Relaxed structures: amorphous Ta54Hf28Si18 oxide

A learned potential made each cell by melting and quenching, and DFT then relaxed it at 0 K.

A cell of the glass, with its volume free (Hf8O68Si6Ta16), relaxed in r2SCAN+rVV10:
98
Lattice="11.0608 0 0 0 11.0608 0 0 0 11.0608" pbc="T T T"
O 6.552 6.793 0.248
Ta 2.106 7.239 0.185
O 9.036 4.968 0.311
O 0.443 6.496 0.463
O 9.096 8.017 0.451
Ta 5.225 10.432 0.595
Si 9.63 9.567 0.667
Si 5.209 3.91 0.941
O 0.135 9.815 0.886
O 3.908 2.974 0.994
O 2.517 8.961 1.124
O 1.993 0.7 1.357
O 6.485 3.225 1.605
Hf 8.4 3.504 1.625
Hf 9.845 6.343 1.577
O 2.808 6.619 1.836
O 5.151 8.857 1.8
O 8.702 10.231 1.817
O 4.551 0.535 1.892
O 5.083 5.275 1.916
Ta 6.411 6.87 2.117
O 7.827 5.632 2.349
Ta 3.133 1.92 2.387
O 10.261 4.38 2.387
O 1.583 3.089 2.62
Hf 3.258 8.265 2.848
O 8.651 1.922 2.886
O 10.13 7.41 3.231
O 7.288 8.106 3.236
Ta 8.271 0.156 3.327
Si 0.509 4.063 3.327
O 4.132 3.306 3.489
O 4.932 7.094 3.546
O 1.04 5.542 3.75
Ta 4.577 5.003 3.916
O 1.61 8.33 3.912
O 6.566 10.754 3.914
O 3.316 1.089 4.101
Hf 5.977 8.911 4.495
O 3.961 9.509 4.517
O 11.05 3.277 4.644
O 9.343 10.539 4.616
O 1.065 0.165 4.738
Ta 0.276 7.105 4.651
O 6.136 4.815 4.815
O 3.302 5.481 5.178
Ta 2.828 10.862 5.333
O 10.295 5.822 5.701
O 8.367 3.457 5.923
Hf 10.763 10.611 6.025
O 5.054 7.382 6.13
O 10.544 8.393 6.123
O 7.032 8.848 6.169
Ta 10.221 3.252 6.306
O 1.68 7.19 6.262
O 10.085 1.393 6.517
O 5.358 2.776 6.512
Hf 6.703 4.215 6.684
O 1.682 9.968 6.734
O 3.705 0.674 6.773
O 7.467 6.287 6.759
Ta 3.391 6.438 6.861
Si 6.443 7.551 6.96
O 0.872 3.001 7.386
Hf 9.544 6.678 7.368
Si 4.515 1.862 7.522
O 9.824 4.614 7.774
O 4.924 5.214 7.77
Ta 1.27 8.433 7.864
O 2.446 5.273 7.976
O 3.124 7.966 8.024
O 10.679 10.147 8.093
O 8.251 0.353 8.449
O 3.48 2.737 8.448
O 7.38 3.3 8.546
O 0.064 7.128 8.473
O 6.125 7.715 8.537
O 5.585 1.225 8.573
O 8.639 8.67 8.557
Si 9.243 10.16 8.825
Ta 1.257 2.61 9.153
O 8.437 6.214 9.207
Ta 3.742 4.616 9.28
Ta 7.197 1.526 9.507
Hf 8.972 4.208 9.553
O 1.37 0.748 9.689
O 10.66 3.061 9.782
Ta 7.4 7.792 9.924
O 1.579 8.782 9.874
O 2.178 3.879 10.198
O 3.362 6.288 10.241
O 5.313 4.289 10.427
O 9.322 10.424 10.404
O 3.721 10.506 10.58
O 6.642 9.345 10.66
O 8.306 2.581 10.799
O 6.439 0.777 11.045
Ta 1.754 10.515 11.042

A cell of the glass, with its volume free (Hf9O68Si5Ta16), relaxed in r2SCAN+rVV10:
98
Lattice="10.9652 0 0 0 10.9652 0 0 0 10.9652" pbc="T T T"
O 8.903 0.906 0.3
O 1.424 2.1 0.302
Hf 4.694 5.731 0.312
O 3.721 0.977 0.373
O 1.731 4.881 0.477
O 10.034 5.971 0.745
O 4.616 7.671 0.715
O 1.307 8.289 0.653
O 6.16 0.287 1.048
Ta 7.559 1.852 1.093
O 1.111 10.845 1.159
O 7.983 3.603 1.592
O 6.224 6.216 1.845
Ta 2.543 1.178 1.885
O 3.867 5.039 1.939
Si 5.444 7.649 2.123
Ta 2.019 4.819 2.337
Ta 1.261 9.193 2.268
O 3.242 9.336 2.334
O 6.211 9.049 2.459
O 2.375 2.834 2.598
Hf 10.383 6.435 2.639
O 0.059 4.424 2.675
O 1.514 6.616 2.696
O 4.272 0.873 2.875
O 10.606 8.525 2.881
O 7.212 1.341 2.975
Hf 7.279 4.852 3.018
Ta 5.824 10.878 2.978
O 8.405 6.524 3.19
O 1.686 0.126 3.466
O 4.511 7.399 3.47
O 5.583 3.994 3.643
Si 3.585 8.68 3.786
O 8.602 3.395 4.215
O 10.932 1.851 4.387
O 2.076 8.537 4.356
O 8.927 0.183 4.54
O 4.528 9.787 4.53
O 1.743 4.444 4.603
Hf 10.662 3.813 4.659
O 10.2 5.801 4.683
Si 0.953 0.683 4.837
O 6.411 0.171 4.964
Ta 7.923 1.798 5.032
O 7.919 8.663 5.043
O 7.045 5.425 5.124
Hf 8.555 6.799 5.312
Ta 5.483 4.283 5.508
O 0.306 10.268 5.496
Ta 9.27 9.757 5.733
O 6.411 2.627 5.82
O 4.14 5.793 5.79
O 10.259 8.044 5.803
O 3.793 3.306 5.922
Si 5.267 10.391 5.901
O 1.895 1.242 6.001
Ta 2.523 4.984 6.216
Ta 1.232 8.416 6.225
O 1.509 6.569 6.501
O 8.864 1.867 6.616
O 4.394 0.475 6.695
O 10.649 3.854 6.69
O 3.045 8.811 6.817
O 5.676 9.21 6.904
Hf 3.195 1.922 7.262
O 7.931 6.912 7.265
O 5.75 4.525 7.538
O 8.821 10.159 7.477
O 2.378 4.037 7.879
O 0.605 8.909 7.9
Hf 9.686 2.931 8.143
Ta 4.348 8.615 8.259
O 4.817 2.046 8.802
O 7.807 3.22 8.803
O 5.519 7.255 8.789
O 1.883 1.776 8.881
O 10.254 1.16 9.008
Ta 7.461 6.893 9.013
Ta 6.011 3.694 9.148
O 2.88 7.739 9.234
O 8.872 5.672 9.418
O 4.599 10.055 9.41
O 6.971 0.278 9.486
O 0.295 6.725 9.54
Hf 8.786 10.454 9.454
O 10.875 4.097 9.639
O 2.054 10.252 9.628
Ta 1.156 8.409 9.697
O 8.06 8.501 9.698
Hf 2.006 3.63 9.9
O 4.007 4.255 10.039
Ta 0.838 0.556 10.139
Ta 5.259 0.701 10.188
O 6.414 5.321 10.166
Si 10.297 5.58 10.179
O 10.612 9.845 10.186
O 6.177 2.494 10.865

A cell of the glass, with its volume free (Hf8O68Si6Ta16), relaxed in r2SCAN+rVV10:
98
Lattice="11.0285 0 0 0 11.0285 0 0 0 11.0285" pbc="T T T"
Hf 10.755 9.828 0.018
Si 9.172 4.385 0.053
O 1.843 8.671 0.314
Ta 0.048 2.29 0.37
O 10.123 7.977 0.53
O 7.101 7.968 0.709
O 6.861 3.668 0.935
Ta 4.983 4.283 0.888
O 2.902 4.557 0.878
Ta 5.081 0.676 0.968
O 8.94 5.675 0.967
O 9.205 3.017 1.076
O 10.314 0.705 1.222
O 5.519 5.991 1.295
O 5.295 9.875 1.35
Ta 8.675 7.473 1.504
Ta 5.282 7.979 1.46
O 0.992 2.99 1.783
O 6.517 1.322 2.065
O 0.99 6.424 2.057
O 3.712 1.088 2.227
O 0.238 9.512 2.178
O 3.478 7.477 2.294
Ta 1.743 8.349 2.323
Ta 1.682 4.769 2.44
Ta 7.707 2.741 2.605
O 4.72 3.563 2.554
O 8.756 9.246 2.734
Hf 10.201 0.038 3.132
O 2.621 9.822 3.103
O 8.929 1.603 3.4
O 8.135 4.38 3.421
O 8.37 6.895 3.379
O 5.581 8.08 3.391
O 3.109 5.226 3.546
O 0.929 0.756 3.624
Ta 2.808 0.554 3.869
O 0.418 4.463 3.926
O 5.723 5.622 4.032
Hf 4.103 7.053 4.328
O 3.013 2.691 4.391
O 6.304 2.893 4.396
O 1.877 7.67 4.356
Ta 4.559 3.955 4.458
Ta 8.624 8.556 4.537
O 4.555 10.785 4.582
Ta 7.513 5.58 4.821
O 10.333 7.769 4.913
O 9.654 10.24 4.956
O 7.321 9.798 5.504
Si 0.783 7.683 5.576
Ta 10.987 4.632 5.696
O 7.645 7.285 5.655
O 2.48 0.618 5.799
O 9.173 4.893 5.775
O 4.021 5.451 5.763
O 4.2 8.284 6.005
Ta 5.517 10.174 6.028
O 4.567 3.123 6.285
O 6.596 4.765 6.348
O 0.836 6.195 6.28
O 8.548 1.965 6.414
Hf 6.722 2.641 6.429
Hf 2.618 2.411 6.483
O 0.73 3.18 6.544
Hf 8.839 0.071 6.674
O 5.997 0.796 6.671
O 1.011 8.835 6.654
O 10.639 10.979 7.383
Hf 4.86 4.856 7.651
Si 4.302 8.159 7.698
O 5.121 9.555 7.831
Si 0.673 9.867 7.873
O 2.795 4.463 7.988
O 5.057 6.775 8.009
O 3.382 1.914 8.259
O 6.137 3.239 8.322
O 7.904 10.425 8.271
O 2.036 10.666 8.281
O 2.962 8.22 8.644
O 0.15 9.152 9.211
Ta 2.511 0.919 9.551
O 8.602 1.555 9.634
Si 7.969 0.03 9.761
Ta 2.533 4.577 9.846
O 8.168 4.26 9.853
O 4.421 4.759 9.895
Hf 6.947 2.663 10.035
O 1.964 6.354 10.093
O 1.794 2.779 10.204
Si 2.738 7.812 10.218
O 6.522 0.514 10.403
O 0.73 0.649 10.392
O 10.716 4.08 10.575
O 3.686 0.084 10.657
O 8.854 10.135 10.711
O 4.214 7.803 10.86
O 4.978 2.451 10.97

A cell of the glass, with its volume free (Hf9O68Si5Ta16), relaxed in r2SCAN+rVV10:
98
Lattice="11.0425 0 0 0 11.0425 0 0 0 11.0425" pbc="T T T"
O 1.091 5.693 0.103
O 0.806 0.283 0.339
Hf 9.824 0.795 0.316
Si 2.202 4.519 0.319
O 6.148 0.613 0.385
Si 6.853 6.48 0.446
Ta 10.269 5.92 0.455
O 8.127 5.514 0.682
O 7.194 8.048 0.681
O 1.554 3.145 0.829
O 8.76 10.298 0.843
Ta 2.415 8.831 1.286
Hf 8.679 3.55 1.432
O 3.267 5.019 1.389
O 5.687 5.943 1.417
O 3.191 10.464 1.389
Hf 2.23 1.386 1.478
O 10.074 7.388 1.688
O 9.812 1.958 1.805
O 3.647 7.561 1.899
O 4.062 1.935 2.028
Si 4.244 6.043 2.127
Ta 7.719 9.247 2.058
Ta 5.699 1.102 2.192
O 6.983 2.481 2.193
O 10.255 4.802 2.151
O 1.051 8.886 2.556
O 6.323 10.344 2.602
O 1.383 1.052 3.215
O 8.201 4.298 3.266
O 7.008 7.874 3.271
O 9.226 9.373 3.317
Ta 10.573 8.051 3.424
O 4.276 5.633 3.666
O 0.558 6.354 3.96
O 5.758 1.423 4.147
Hf 9.936 4.922 4.249
Hf 7.328 2.854 4.344
O 9.103 6.89 4.35
O 2.842 10.247 4.422
Si 2.035 0.618 4.608
O 8.716 1.462 4.6
O 10.986 3.216 4.697
Ta 7.355 7.485 5.048
O 2.783 7.594 5.024
O 3.059 1.674 5.224
O 6.41 5.832 5.18
O 0.12 8.557 5.302
O 5.255 8.104 5.383
Hf 4.343 6.218 5.526
O 0.671 0.399 5.605
Ta 10.254 1.78 5.593
O 8.529 4.04 5.648
O 6.057 3.332 5.845
Ta 1.269 6.62 5.825
O 7.636 9.179 5.84
Ta 3.695 9.26 5.816
Hf 4.886 1.589 6.017
O 2.572 5.374 6.211
O 10.633 5.758 6.175
O 4.495 10.72 6.597
O 6.79 0.682 6.653
O 9.544 10.985 6.744
Hf 7.104 4.742 6.915
O 2.022 9.548 6.884
Ta 11.004 9.691 6.876
O 8.11 6.54 6.998
O 10.021 2.443 7.276
Ta 7.705 10.355 7.372
O 4.236 2.845 7.455
O 5.345 5.914 7.473
O 3.76 7.979 7.47
O 0.912 7.48 7.687
O 9.594 8.702 7.667
Hf 9.909 6.666 7.947
O 6.471 8.911 8.211
O 2.02 1.996 8.37
O 7.982 3.907 8.521
O 10.676 4.773 8.502
Ta 5.399 7.459 8.659
O 0.535 10.125 8.72
Ta 2.388 8.685 8.811
Ta 9.709 3.331 8.992
O 7.563 0.224 9.141
O 2.961 10.397 9.142
Ta 3.74 2.671 9.205
Ta 1.443 0.643 9.506
O 10.664 1.597 9.606
O 5.623 2.246 9.589
O 3.96 7.914 9.827
O 6.351 6.427 9.935
O 9.716 6.812 9.929
O 3.083 4.263 9.964
Si 6.843 1.3 10.137
O 3.036 1.39 10.513
O 1.63 8.482 10.641
O 8.189 2.132 10.687
O 9.913 4.034 10.832

A cell of the glass, with its volume free (Hf8O71Si5Ta18), relaxed in r2SCAN+rVV10:
102
Lattice="11.3142 0 0 0 11.3142 0 0 0 11.3142" pbc="T T T"
O 1.189 0.078 0
O 6.98 1.924 0.068
O 9.062 3.225 0.697
O 10.79 5.81 0.674
Ta 0.83 7.125 0.672
O 1.124 9.115 0.734
Hf 2.851 10.143 0.737
Ta 6.266 6.051 0.825
O 7.298 10.313 0.987
O 2.229 2.391 1.085
Si 7.536 2.94 1.234
O 9.803 9.222 1.236
Hf 3.317 4.083 1.271
O 8.227 6.67 1.302
O 6.878 4.392 1.514
O 1.825 5.462 1.535
Ta 8.103 8.64 1.616
O 6.155 7.814 1.87
O 3.543 8.631 1.859
O 3.757 0.007 2.064
O 4.615 5.966 2.068
O 4.678 3.09 2.331
O 7.461 2.05 2.554
O 0.682 7.382 2.602
Ta 4.559 7.651 3.123
Ta 1.593 5.934 3.394
O 2.763 4.286 3.474
O 8.189 8.823 3.512
O 1.579 10.98 3.711
Ta 3.49 0.066 3.901
Si 6.878 1.374 3.889
O 7.234 11.134 3.902
O 5.224 1.375 4.073
Ta 4.201 3.189 4.128
O 3.007 6.94 4.111
O 4.177 9.544 4.235
O 11.169 2.317 4.363
O 0.224 5.132 4.377
O 2.762 1.851 4.498
Ta 0.157 0.508 4.664
O 9.936 10.737 4.749
O 5.351 4.503 4.756
O 5.617 7.338 4.78
O 7.571 2.184 5.074
Ta 8.158 9.948 5.102
O 8.35 5.863 5.581
Ta 11.282 3.817 5.79
Hf 6.416 5.797 5.833
O 3.664 0.054 5.915
O 8.544 8.448 6.2
O 6.32 9.96 6.17
Hf 4.277 9.465 6.34
O 0.834 0.538 6.353
O 4.305 2.759 6.468
O 1.579 3.382 6.506
O 11 7.959 6.616
O 2.217 9.417 6.609
O 8.254 0.068 6.701
O 10.027 2.75 6.684
Hf 2.58 1.598 6.781
O 10.67 5.325 6.842
Ta 9.456 6.806 6.817
Hf 8.204 2.143 6.939
O 6.78 3.78 7.028
Si 5.536 2.862 7.518
O 6.28 1.406 7.699
O 6.36 6.387 7.705
Ta 0.856 8.909 7.709
O 4.175 8.057 7.796
Ta 6.78 10.785 7.962
O 4.573 10.698 8.095
O 6.595 8.982 8.527
O 8.871 6.927 8.603
O 2.447 1.56 8.713
O 1.743 7.63 8.657
O 3.788 5.569 8.887
O 8.646 2.253 9.041
O 5.038 3.247 8.994
O 0.152 10.082 9.003
O 8.253 10.873 9.194
Ta 6.92 7.32 9.274
Ta 3.548 7.379 9.429
O 9.885 4.751 9.711
Si 4.423 10.781 9.705
Si 4.169 4.307 9.803
O 5.984 11.099 9.975
O 0.225 2.382 10.191
Ta 9.781 3.031 10.259
O 3.733 9.383 10.272
O 2.851 3.63 10.448
O 7.324 5.689 10.465
O 5.338 7.225 10.467
Ta 1.965 1.745 10.629
O 10.878 7.876 10.578
O 3.613 0.465 10.696
O 8.037 8.197 10.695
Hf 9.365 6.448 10.78
Ta 7.734 0.208 10.943
O 2.454 6.968 10.977
Hf 10.942 10.039 10.976
O 4.851 4.74 11.226
O 9.592 0.318 11.255

A cell of the glass, with its volume free (Hf9O70Si6Ta16), relaxed in r2SCAN+rVV10:
101
Lattice="11.2963 0 0 0 11.2963 0 0 0 11.2963" pbc="T T T"
O 4.589 1.262 0.104
O 1.427 3.93 0.126
O 10.06 4.509 0.078
O 4.457 3.993 0.225
Hf 10.306 8.866 0.173
O 8.179 8.611 0.363
O 6.856 4.685 0.499
O 10.16 10.791 0.456
Hf 5.89 2.611 0.626
Hf 2.882 4.96 0.929
O 3.513 8.677 0.888
O 7.855 1.829 0.998
O 10.769 2.003 0.968
O 0.824 8.83 1.064
O 10.374 7.207 1.346
Ta 2.315 10.065 1.439
Ta 9.74 5.35 1.669
Si 7.626 8.23 1.894
O 2.343 6.592 2.023
O 8.055 6.608 1.955
O 4.854 5.922 2.073
O 1.052 0.099 2.2
O 6.06 8.351 2.168
Si 11.222 1.229 2.317
Ta 6.615 5.196 2.331
O 5.951 1.079 2.507
O 8.561 4.161 2.548
Hf 4.096 7.822 2.497
O 3.875 10.676 2.491
O 6.193 3.393 2.676
O 2.843 3.974 2.733
O 0.004 5.388 2.674
Ta 0.682 7.363 2.71
O 8.463 9.261 2.781
O 9.768 0.745 2.935
Hf 7.811 1.998 3.105
O 2.214 8.791 3.24
Si 4.731 0.424 3.344
O 0.579 2.287 3.414
O 10.83 8.927 3.488
O 3.609 1.533 3.886
Ta 2.279 2.816 3.976
O 6.836 5.995 4.125
Ta 9.497 10.322 4.091
O 7.846 0.323 4.275
O 0.82 7.107 4.548
O 4.645 7.561 4.629
O 8.441 2.94 4.75
O 5.325 11.064 4.694
Si 5.548 6.226 5.026
O 4.696 4.876 5.119
O 11.011 10.742 5.113
Hf 0.892 9.042 5.173
O 8.426 9.629 5.564
O 2.195 3.551 5.717
Ta 6.867 10.749 5.792
O 10.96 4.472 5.936
O 2.744 9.382 6.034
Ta 9.07 3.784 6.259
O 5.995 6.72 6.544
Ta 4.171 8.35 6.531
O 8.841 5.772 6.618
O 3.243 6.591 6.688
O 5.747 9.442 6.668
Hf 3.731 4.485 6.809
O 0.009 8.587 6.891
O 7.128 0.839 6.961
O 10.089 2.546 7.176
O 1.226 1.687 7.285
O 4.722 2.803 7.276
Ta 0.572 3.517 7.252
O 7.505 3.498 7.315
Ta 7.561 6.611 7.647
O 2.022 4.845 7.983
Ta 6.252 2.249 8.129
O 4.079 8.097 8.426
O 7.739 8.293 8.439
Si 0.302 8.938 8.424
O 4.551 5.29 8.501
O 0.631 10.537 8.543
O 2.982 0.297 8.573
Si 1.412 0.67 8.555
Ta 2.878 6.596 8.755
O 5.54 0.679 8.912
O 1.466 7.843 8.888
O 11.18 4.039 8.957
O 7.257 5.511 9.028
O 10.456 8.644 9.552
O 0.978 1.612 9.827
O 9.595 1.983 9.912
O 6.278 3.024 9.882
Ta 4.157 0.029 10.064
Hf 6.851 8.945 10.119
Hf 5.597 5.359 10.265
O 5.102 9.776 10.348
O 7.796 10.911 10.27
O 3.318 6.145 10.549
Ta 11.252 3.065 10.582
O 6.036 7.222 10.623
Ta 8.947 0.776 11.113
O 2.505 10.899 11.091
